Relaxed structures: Pm-3m BaZrO3(100) on Amm2 BaTiO3(100)

1 cell of BaZrO3(100) on 1 of BaTiO3(100), with [001] along [011]; the film is strained by −4.2% and −4.5% in the plane and +2.6% along its normal. The learned potential PET-MAD placed the film on the substrate, for up to three pairs of terminations. DFT then relaxed up to 6 Å on each side of the interface, with the rest of the substrate held and the rest of the film rigid, and the same atoms of each slab alone.

The interface (10 Ba, 30 O, 5 Ti and 5 Zr atoms), relaxed in r2SCAN+rVV10:
50
Lattice="4.0134 0 0 0.0106 4.0134 0 0 0 53.76" pbc="T T F"
O 2.067 2.065 7.332
Ba 0.015 4.011 7.38
O 2.048 0.068 9.239
O 0.071 2.046 9.239
Ti 1.984 1.973 9.224
Ba 0.006 0.003 11.275
O 2.067 2.062 11.267
O 2.055 0.081 13.237
Ti 1.97 1.965 13.237
O 0.087 2.055 13.237
Ba 0.005 0.005 15.223
O 2.067 2.062 15.223
O 2.055 0.081 17.209
Ti 1.97 1.965 17.209
O 0.087 2.055 17.209
Ba 0.005 0.005 19.194
O 2.067 2.062 19.194
O 2.056 0.09 21.18
Ti 1.96 1.956 21.181
O 0.095 2.056 21.18
Ba 0.003 0.003 23.162
O 2.071 2.067 23.162
O 2.057 0.089 25.158
Ti 1.965 1.96 25.154
O 0.093 2.058 25.157
Ba 0.018 0.018 27.135
O 2.064 2.061 27.114
O 2.045 0.038 29.291
O 0.042 2.046 29.289
Zr 2.046 2.043 29.285
Ba 0.036 0.038 31.427
O 2.049 2.045 31.425
O 2.044 0.039 33.575
O 0.042 2.046 33.575
Zr 2.049 2.046 33.575
Ba 0.037 0.039 35.727
O 2.049 2.046 35.727
O 2.044 0.039 37.878
O 0.042 2.046 37.878
Zr 2.049 2.046 37.878
Ba 0.037 0.039 40.03
O 2.049 2.046 40.03
O 2.055 0.039 42.17
O 0.045 2.047 42.172
Zr 2.049 2.046 42.165
O 2.05 2.044 44.326
Ba 0.036 0.038 44.375
O 2.053 0.036 46.412
O 0.045 2.04 46.442
Zr 2.048 2.044 46.37

The strained slab of Pm-3m BaZrO3(100) alone (5 Ba, 15 O and 5 Zr atoms), relaxed in r2SCAN+rVV10:
25
Lattice="4.0134 0 0 0.0106 4.0134 0 0 0 33.6" pbc="T T F"
Ba 0.039 0.041 7.228
O 2.048 2.046 7.153
O 2.046 0.039 9.269
O 0.043 2.04 9.268
Zr 2.049 2.047 9.252
O 2.051 2.047 11.44
Ba 0.037 0.041 11.454
O 2.045 0.041 13.58
O 0.043 2.048 13.58
Zr 2.05 2.048 13.58
Ba 0.038 0.041 15.731
O 2.05 2.048 15.731
O 2.045 0.041 17.883
O 0.043 2.048 17.883
Zr 2.05 2.048 17.883
Ba 0.038 0.041 20.035
O 2.05 2.048 20.035
O 2.056 0.042 22.175
O 0.046 2.049 22.177
Zr 2.05 2.048 22.17
O 2.052 2.046 24.331
Ba 0.037 0.04 24.38
O 2.054 0.039 26.416
O 0.046 2.042 26.447
Zr 2.049 2.046 26.375

The interface (10 Ba, 30 O, 5 Ti and 5 Zr atoms), relaxed in r2SCAN+rVV10:
50
Lattice="4.0134 0 0 0.0106 4.0134 0 0 0 53.76" pbc="T T F"
O 2.067 2.065 7.146
Ba 0.015 4.011 7.193
Ti 1.984 1.973 9.038
O 2.048 0.068 9.052
O 0.071 2.046 9.052
Ba 0.006 0.003 11.089
O 2.067 2.062 11.081
O 2.055 0.081 13.051
Ti 1.97 1.965 13.051
O 0.087 2.055 13.051
Ba 0.005 0.005 15.037
O 2.067 2.062 15.037
O 2.055 0.081 17.022
Ti 1.97 1.965 17.022
O 0.087 2.055 17.022
Ba 0.005 0.005 19.008
O 2.067 2.062 19.008
O 2.058 0.095 20.985
Ti 1.963 1.948 20.986
O 0.095 2.057 21.001
O 2.062 2.083 22.972
Ba 0.032 4 23.009
O 2.04 0.137 24.841
Ti 2.039 1.885 24.917
O 0.043 2.102 25.095
O 2.048 2.185 26.901
Zr 0.04 2.297 27.287
O 0.037 0.26 27.639
O 0.041 2.273 29.445
Ba 2.042 0.28 29.476
O 2.048 2.279 31.52
Zr 0.041 2.281 31.603
O 0.037 0.274 31.696
Ba 2.044 0.275 33.755
O 0.042 2.281 33.755
O 0.037 0.275 35.907
Zr 0.042 2.281 35.907
O 2.049 2.281 35.907
Ba 2.044 0.275 38.058
O 0.042 2.281 38.058
O 0.037 0.275 40.209
Zr 0.042 2.281 40.209
O 2.049 2.281 40.209
Ba 2.043 0.273 42.336
O 0.043 2.28 42.35
O 0.023 0.271 44.518
Zr 0.039 2.279 44.538
O 2.044 2.269 44.524
Ba 2.045 0.274 46.56
O 0.037 2.277 46.634

The strained slab of Pm-3m BaZrO3(100) alone (5 Ba, 15 O and 5 Zr atoms), relaxed in r2SCAN+rVV10:
25
Lattice="4.0134 0 0 0.0106 4.0134 0 0 0 33.6" pbc="T T F"
O 2.054 2.284 6.98
Zr 0.047 2.284 7.317
O 0.042 0.278 7.536
Ba 2.048 0.278 9.363
O 0.047 2.284 9.383
O 2.053 2.283 11.477
O 0.042 0.278 11.622
Zr 0.047 2.285 11.551
Ba 2.048 0.279 13.691
O 0.046 2.285 13.691
O 0.041 0.279 15.842
Zr 0.046 2.285 15.842
O 2.053 2.285 15.842
Ba 2.048 0.279 17.994
O 0.046 2.285 17.994
O 0.041 0.279 20.145
Zr 0.046 2.285 20.145
O 2.053 2.285 20.145
Ba 2.047 0.277 22.272
O 0.047 2.285 22.286
O 0.027 0.275 24.454
Zr 0.044 2.283 24.474
O 2.048 2.273 24.459
Ba 2.05 0.279 26.496
O 0.041 2.281 26.57

The interface (10 Ba, 30 O, 5 Ti and 5 Zr atoms), relaxed in r2SCAN+rVV10:
50
Lattice="4.0134 0 0 0.0106 4.0134 0 0 0 53.76" pbc="T T F"
O 2.101 0.146 7.215
O 0.157 2.097 7.214
Ti 1.956 1.95 7.335
Ba 0.008 0.006 9.132
O 2.075 2.068 9.214
O 2.066 0.1 11.201
Ti 1.951 1.947 11.216
O 0.108 2.064 11.2
Ba 0.005 0.005 13.181
O 2.067 2.062 13.181
O 2.055 0.081 15.167
Ti 1.97 1.965 15.167
O 0.087 2.055 15.167
Ba 0.005 0.005 17.153
O 2.067 2.062 17.153
O 2.055 0.081 19.139
Ti 1.97 1.965 19.139
O 0.087 2.055 19.139
Ba 0.004 0.004 21.118
O 2.069 2.064 21.119
O 2.057 0.086 23.114
Ti 1.962 1.961 23.111
O 0.093 2.056 23.114
Ba 0.015 0.018 25.092
O 2.064 2.059 25.071
O 2.042 0.035 27.248
O 0.039 2.041 27.246
Zr 2.044 2.042 27.242
Ba 0.034 0.037 29.384
O 2.047 2.043 29.383
O 2.045 0.036 31.534
O 0.041 2.041 31.53
Zr 2.047 2.043 31.534
Ba 0.036 0.037 33.681
O 2.048 2.044 33.681
O 2.042 0.037 35.832
O 0.041 2.044 35.832
Zr 2.048 2.044 35.832
Ba 0.036 0.037 37.984
O 2.048 2.044 37.984
O 2.042 0.037 40.135
O 0.041 2.044 40.135
Zr 2.048 2.044 40.135
Ba 0.035 0.036 42.262
O 2.048 2.043 42.276
O 2.028 0.034 44.444
O 0.036 2.031 44.449
Zr 2.045 2.042 44.463
Ba 0.037 0.037 46.486
O 2.042 2.04 46.56
